Relaxed surfaces of TlBiAs2O8 (I-4)

Miller indices refer to the conventional cell with roughly a = 5.0 Å, c = 11.6 Å. A slab's termination, or an adsorbate's site, needn't be the most stable one. Unless it was free, the lattice is the bulk crystal's, which may come from another functional.

A (001) slab (4 As, 2 Bi, 16 O and 2 Tl atoms), relaxed in r2SCAN+rVV10 with the first 10 atoms held:
24
Lattice="5.0023 0 0 0 5.0023 0 0 0 24.933" pbc="T T F"
O 0.758 1.248 10.154
O 4.244 3.754 10.154
As 0 0 11.037
Tl 2.501 2.501 11.037
O 3.754 0.758 11.92
O 1.248 4.244 11.92
O 1.237 1.778 13.013
O 3.766 3.224 13.013
Bi 2.501 0 13.928
As 0 2.501 13.928
O 1.328 0.791 7.292
O 3.675 4.211 7.292
As 2.501 0 8.174
Bi 0 2.501 8.239
O 3.285 1.226 9.13
O 1.717 3.777 9.13
O 4.268 1.26 14.821
O 0.735 3.742 14.821
O 1.687 1.292 15.986
O 3.315 3.71 15.986
Tl 0 0 16.769
As 2.501 2.501 16.922
O 3.675 1.618 17.782
O 1.327 3.385 17.782

A (100) slab (10 As, 5 Bi, 40 O and 5 Tl atoms), relaxed in r2SCAN+rVV10:
60
Lattice="5.0023 0 0 0 11.5653 0 0 0 26.9608" pbc="T T F"
O 3.511 7.206 7.287
O 1.9 9.417 7.256
O 4.948 7.002 7.474
O 4.19 4.359 7.804
Tl 0.374 11.264 7.792
As 2.783 8.54 8.318
As 4.942 5.606 8.597
Bi 2.532 2.941 8.684
O 4.101 9.396 8.944
O 1.514 5.079 9.035
O 1.883 7.811 9.577
O 3.181 1.03 9.685
O 0.667 2.225 9.686
O 4.296 6.381 9.954
O 1.441 10.603 10.121
O 3.551 3.738 10.402
As 2.529 0.061 10.91
Bi 0.135 8.868 10.889
As 4.953 2.934 11.029
Tl 2.44 5.957 11.062
O 3.852 10.785 11.612
O 1.119 3.941 11.728
O 1.741 0.927 12.163
O 3.211 7.923 12.206
O 4.287 1.992 12.263
O 0.773 6.765 12.293
O 3.739 4.957 12.723
O 1.277 9.739 12.774
Tl 0 0.032 13.48
Bi 2.501 2.954 13.48
As 0 5.821 13.48
As 2.501 8.785 13.48
O 1.263 4.957 14.237
O 3.726 9.739 14.187
O 0.715 1.992 14.697
O 4.229 6.765 14.668
O 3.262 0.927 14.797
O 1.792 7.923 14.754
O 3.884 3.941 15.233
O 1.151 10.785 15.349
As 0.049 2.934 15.931
Tl 2.562 5.957 15.899
As 2.473 0.061 16.051
Bi 4.868 8.868 16.072
O 1.451 3.738 16.559
O 3.561 10.603 16.84
O 0.706 6.381 17.006
O 1.822 1.03 17.276
O 4.336 2.225 17.275
O 3.119 7.811 17.384
O 3.489 5.079 17.925
O 0.902 9.396 18.017
Bi 2.47 2.941 18.277
As 0.06 5.606 18.364
As 2.219 8.54 18.643
O 0.812 4.359 19.157
Tl 4.629 11.264 19.168
O 0.054 7.002 19.487
O 1.492 7.206 19.674
O 3.102 9.417 19.705

A (101) slab (6 As, 3 Bi, 24 O and 3 Tl atoms), relaxed in r2SCAN+rVV10 with the first 12 atoms held:
36
Lattice="5.0023 0 0 -2.5011 6.3004 0 0 0 27.0859" pbc="T T F"
Bi 2.501 0.668 11.821
O 3.754 2.812 11.922
O 0.758 4.628 12.174
O -1.778 5.626 12.618
As 0 3.322 12.969
O 1.248 2.21 13.314
O 3.766 0.802 13.817
As 2.501 5.975 14.117
O -0.758 3.637 14.465
O 1.778 4.644 14.888
O 1.237 0.228 15.144
Tl 2.501 2.329 15.265
O -0.81 4.327 7.17
Bi 2.581 2.558 7.436
O 3.181 0.347 7.616
O 0.698 1.478 8.03
As 0.082 5.218 8.263
O 1.487 4.229 8.651
O 3.617 2.628 9.313
As 0.006 1.617 9.545
O -0.707 5.49 9.773
O 4.334 0.279 10.336
O 1.161 2.248 10.609
Tl 2.525 4.338 10.678
Bi 0.011 4.979 16.492
O 3.719 0.959 16.564
O 0.81 2.756 16.775
As -0.004 1.474 17.564
O 3.35 3.828 17.553
O 1.245 0.332 17.723
O 1.228 5.171 18.613
O -0.559 1.681 19.14
As 2.633 4.251 19.058
Tl 2.474 0.657 19.522
O 2.035 2.862 19.841
O -1.379 5.183 20.097

A (112) slab (8 As, 4 Bi, 32 O and 4 Tl atoms), relaxed in r2SCAN+rVV10 with the first 22 atoms held:
48
Lattice="6.7787 0 0 0 7.0743 0 0 0 26.8432" pbc="T T F"
O 5.885 3.92 11.131
O 1.202 5.669 11.214
O 5.506 6.691 11.751
Tl 3.087 0 11.919
Bi 6.477 1.769 11.919
As 3.087 3.537 11.919
As 6.477 5.306 11.919
O 4.021 2.118 12.084
O 1.593 3.191 12.668
O 3.66 4.956 12.675
O 1.228 0.346 13.265
O 6.535 4.943 13.578
O 4.039 0.383 14.148
O 6.135 2.132 14.232
O 3.66 3.154 14.768
As 1.242 0 14.936
As 4.631 1.769 14.936
Tl 1.242 3.537 14.936
Bi 4.631 5.306 14.936
O 2.176 5.656 15.102
O 1.814 1.419 15.692
O 6.526 6.728 15.685
O 3.578 6.175 7.432
O 1.046 0.427 8.061
O 2.953 2.397 8.077
O 0.354 3.13 8.542
As 4.566 6.674 8.682
As 1.5 1.883 8.797
Bi 1.572 5.551 8.83
O 5.726 5.424 8.875
Tl 4.862 3.269 8.972
O 5.323 1.058 9.067
O 3.294 6.559 9.875
O 3.053 3.871 10.262
O 1.523 1.519 10.478
O 6.251 3.763 16.347
O 4.615 1.373 16.571
O 2.401 3.891 17.202
O 4.382 5.792 17.362
O 1.89 6.593 17.777
Bi 2.887 1.867 17.891
Tl 6.455 6.606 17.943
As 6.192 3.277 18.02
O 0.337 1.829 18.233
As 2.923 5.258 18.196
O 4.675 2.985 18.651
O 0.063 4.613 18.847
O 3.053 5.025 19.783

A (001) slab (6 As, 3 Bi, 24 O and 3 Tl atoms), relaxed in r2SCAN+rVV10 with the first 16 atoms held:
36
Lattice="5.0023 0 0 0 5.0023 0 0 0 30.7156" pbc="T T F"
O 3.754 0.758 11.92
O 1.248 4.244 11.92
O 1.237 1.778 13.013
O 3.766 3.224 13.013
Bi 2.501 0 13.928
As 0 2.501 13.928
O 4.279 1.265 14.844
O 0.723 3.738 14.844
O 1.743 1.253 15.936
O 3.259 3.749 15.936
Tl 0 0 16.82
As 2.501 2.501 16.82
O 3.749 1.743 17.703
O 1.253 3.259 17.703
O 1.265 0.723 18.795
O 3.738 4.279 18.795
O 1.331 0.797 7.292
O 3.671 4.206 7.292
As 2.501 0 8.173
Bi 0 2.501 8.242
O 3.291 1.216 9.135
O 1.712 3.787 9.135
O 0.753 1.275 10.165
O 4.249 3.727 10.165
As 0 0 11.033
Tl 2.501 2.501 11.043
As 2.501 0 19.71
Bi 0 2.501 19.715
O 3.235 1.241 20.604
O 1.767 3.762 20.604
O 0.814 1.209 21.77
O 4.188 3.794 21.77
Tl 2.501 2.501 22.554
As 0 0 22.706
O 3.829 0.884 23.566
O 1.174 4.119 23.566
